Relaxed structures: P-43m Cu3VS4(100) on P42/nmc ZrO2(001)

2 cells of Cu3VS4(100) on 4 of ZrO2(001), with [011] along [100]; the film is strained by −4.8% and −4.8% in the plane and +2.2% along its normal. The learned potential PET-MAD placed the film on the substrate, for up to three pairs of terminations. DFT then relaxed up to 6 Å on each side of the interface, with the rest of the substrate held and the rest of the film rigid, and the same atoms of each slab alone.

The interface (30 Cu, 56 O, 40 S, 10 V and 28 Zr atoms), relaxed in r2SCAN+rVV10:
164
Lattice="7.1917 0 0 0 7.1917 0 0 0 60.48" pbc="T T F"
O 1.779 0.008 7.518
O 5.375 0.008 7.518
O 1.779 3.603 7.518
O 5.375 3.603 7.518
Zr 1.781 1.804 8.465
Zr 5.377 1.804 8.465
Zr 1.781 5.4 8.465
Zr 5.377 5.4 8.465
O 3.58 1.808 9.403
O 7.176 1.808 9.403
O 3.58 5.404 9.403
O 7.176 5.404 9.403
O 1.781 0.009 10.135
O 5.377 0.009 10.135
O 1.781 3.605 10.135
O 5.377 3.605 10.135
Zr 3.577 0.001 11.105
Zr 7.173 0.001 11.105
Zr 3.577 3.597 11.105
Zr 7.173 3.597 11.105
O 3.589 1.799 12.11
O 7.185 1.799 12.11
O 3.589 5.395 12.11
O 7.185 5.395 12.11
O 1.796 0 12.715
O 5.392 0 12.715
O 1.796 3.596 12.715
O 5.392 3.596 12.715
Zr 1.798 1.798 13.725
Zr 5.394 1.798 13.725
Zr 1.798 5.394 13.725
Zr 5.394 5.394 13.725
O 0 1.798 14.766
O 3.596 1.798 14.766
O 0 5.394 14.766
O 3.596 5.394 14.766
O 1.798 0 15.284
O 5.394 0 15.284
O 1.798 3.596 15.284
O 5.394 3.596 15.284
Zr 0 0 16.325
Zr 3.596 0 16.325
Zr 0 3.596 16.325
Zr 3.596 3.596 16.325
O 0 1.798 17.366
O 3.596 1.798 17.366
O 0 5.394 17.366
O 3.596 5.394 17.366
O 1.798 0 17.885
O 5.394 0 17.885
O 1.798 3.596 17.885
O 5.394 3.596 17.885
Zr 1.798 1.798 18.926
Zr 5.394 1.798 18.926
Zr 1.798 5.394 18.926
Zr 5.394 5.394 18.926
O 7.19 1.803 19.931
O 7.191 5.395 19.935
O 3.59 1.804 19.955
O 3.599 5.395 19.953
O 5.38 0.017 20.529
O 1.794 3.614 20.543
O 5.383 3.587 20.541
O 1.791 7.185 20.53
Zr 3.592 0.011 21.541
Zr 7.187 0.005 21.536
Zr 0 3.609 21.54
Zr 3.598 3.603 21.541
O 0.038 1.809 22.486
O 3.474 1.812 22.539
O 3.537 5.397 22.536
O 6.974 5.399 22.486
O 5.274 0.054 23.225
O 1.699 7.156 23.225
O 5.274 3.559 23.278
O 1.688 3.652 23.278
Zr 1.614 1.802 24.142
Zr 5.368 5.41 24.139
Zr 5.105 1.795 24.248
Zr 1.873 5.415 24.243
O 3.354 1.721 25.142
O 7.005 1.752 25.086
O 3.624 5.496 25.136
O 7.167 5.468 25.087
Cu 7.077 0.013 26.049
S 1.755 3.636 27.189
S 5.201 3.592 27.191
S 1.659 0.029 27.378
S 5.298 0.007 27.373
V 3.477 3.614 28.534
Cu 1.618 1.901 28.593
Cu 5.305 1.869 28.606
Cu 5.334 5.33 28.592
Cu 1.646 5.357 28.608
V 7.073 0.019 28.7
S 3.46 1.863 29.888
S 3.492 5.366 29.888
S 7.063 1.809 29.985
S 7.079 5.42 29.986
Cu 3.473 3.615 31.323
Cu 7.069 0.02 31.367
S 1.642 0.021 32.75
S 5.302 0.019 32.748
S 1.706 3.615 32.748
S 5.238 3.617 32.75
V 7.067 0.018 34.074
Cu 1.672 1.818 34.078
Cu 5.27 1.816 34.074
V 3.471 3.614 34.074
Cu 1.674 5.412 34.074
Cu 5.267 5.414 34.078
S 7.063 1.784 35.401
S 3.471 1.851 35.401
S 3.467 5.38 35.401
S 7.067 5.447 35.401
Cu 7.067 0.019 36.805
Cu 3.472 3.615 36.805
S 1.642 0.021 38.211
S 5.302 0.019 38.209
S 1.706 3.615 38.209
S 5.238 3.617 38.211
V 7.067 0.018 39.535
Cu 1.672 1.818 39.539
Cu 5.27 1.816 39.535
V 3.471 3.614 39.535
Cu 1.674 5.412 39.535
Cu 5.267 5.414 39.539
S 7.063 1.784 40.861
S 3.471 1.851 40.862
S 3.467 5.38 40.861
S 7.067 5.447 40.862
Cu 7.067 0.019 42.266
Cu 3.472 3.615 42.266
S 1.642 0.021 43.671
S 5.302 0.019 43.67
S 1.706 3.615 43.67
S 5.238 3.617 43.671
V 7.067 0.018 44.996
Cu 1.672 1.818 45
Cu 5.27 1.816 44.995
V 3.471 3.614 44.996
Cu 1.674 5.412 44.995
Cu 5.267 5.414 45
S 7.063 1.784 46.322
S 3.471 1.851 46.322
S 3.467 5.38 46.322
S 7.067 5.447 46.322
Cu 7.066 0.02 47.738
Cu 3.468 3.616 47.706
S 1.644 0.016 49.149
S 1.702 3.612 49.106
S 5.24 3.617 49.102
S 5.299 0.018 49.152
V 3.473 3.612 50.392
V 7.068 0.017 50.498
Cu 1.644 1.84 50.461
Cu 5.308 1.848 50.458
Cu 1.64 5.383 50.459
Cu 5.305 5.383 50.463
S 7.068 1.725 51.818
S 3.474 1.809 51.762
S 3.468 5.419 51.759
S 7.067 5.5 51.822
Cu 3.457 3.614 52.922

The strained slab of P-43m Cu3VS4(100) alone (30 Cu, 40 S and 10 V atoms), relaxed in r2SCAN+rVV10:
80
Lattice="7.1917 0 0 0 7.1917 0 0 0 40.32" pbc="T T F"
Cu 7.056 0.029 6.772
S 1.673 0.025 7.931
S 5.248 0.026 7.93
S 1.738 3.621 7.874
S 5.18 3.623 7.87
Cu 1.634 1.86 9.231
Cu 5.29 1.863 9.227
V 3.46 3.621 9.19
Cu 1.634 5.383 9.232
Cu 5.288 5.382 9.229
V 7.056 0.025 9.296
S 3.462 1.85 10.539
S 3.461 5.393 10.541
S 7.057 1.803 10.587
S 7.056 5.44 10.587
Cu 7.058 0.026 11.98
Cu 3.463 3.62 11.951
S 1.632 0.025 13.372
S 5.292 0.022 13.371
S 1.696 3.618 13.371
S 5.228 3.621 13.372
V 7.057 0.022 14.696
Cu 1.662 1.822 14.7
Cu 5.26 1.82 14.696
V 3.461 3.618 14.696
Cu 1.664 5.416 14.696
Cu 5.258 5.418 14.7
S 7.053 1.788 16.023
S 3.461 1.854 16.023
S 3.457 5.384 16.023
S 7.057 5.45 16.023
Cu 7.057 0.023 17.427
Cu 3.462 3.619 17.427
S 1.632 0.025 18.833
S 5.292 0.022 18.831
S 1.696 3.618 18.831
S 5.228 3.621 18.833
V 7.057 0.022 20.157
Cu 1.662 1.822 20.161
Cu 5.26 1.82 20.157
V 3.461 3.618 20.157
Cu 1.664 5.416 20.157
Cu 5.258 5.418 20.161
S 7.053 1.788 21.484
S 3.461 1.854 21.484
S 3.457 5.384 21.484
S 7.057 5.45 21.484
Cu 7.057 0.023 22.888
Cu 3.462 3.619 22.888
S 1.632 0.025 24.294
S 5.292 0.022 24.292
S 1.696 3.618 24.292
S 5.228 3.621 24.294
V 7.057 0.022 25.618
Cu 1.662 1.822 25.622
Cu 5.26 1.82 25.618
V 3.461 3.618 25.618
Cu 1.664 5.416 25.618
Cu 5.258 5.418 25.622
S 7.053 1.788 26.944
S 3.461 1.854 26.945
S 3.457 5.384 26.944
S 7.057 5.45 26.945
Cu 3.458 3.619 28.328
Cu 7.056 0.024 28.36
S 1.692 3.615 29.729
S 5.23 3.62 29.724
S 1.634 0.02 29.772
S 5.289 0.022 29.774
V 3.463 3.616 31.014
V 7.058 0.02 31.12
Cu 1.634 1.844 31.083
Cu 5.298 1.852 31.08
Cu 1.63 5.386 31.081
Cu 5.295 5.386 31.085
S 7.058 1.728 32.44
S 3.464 1.812 32.385
S 3.458 5.423 32.381
S 7.057 5.504 32.444
Cu 3.447 3.617 33.545
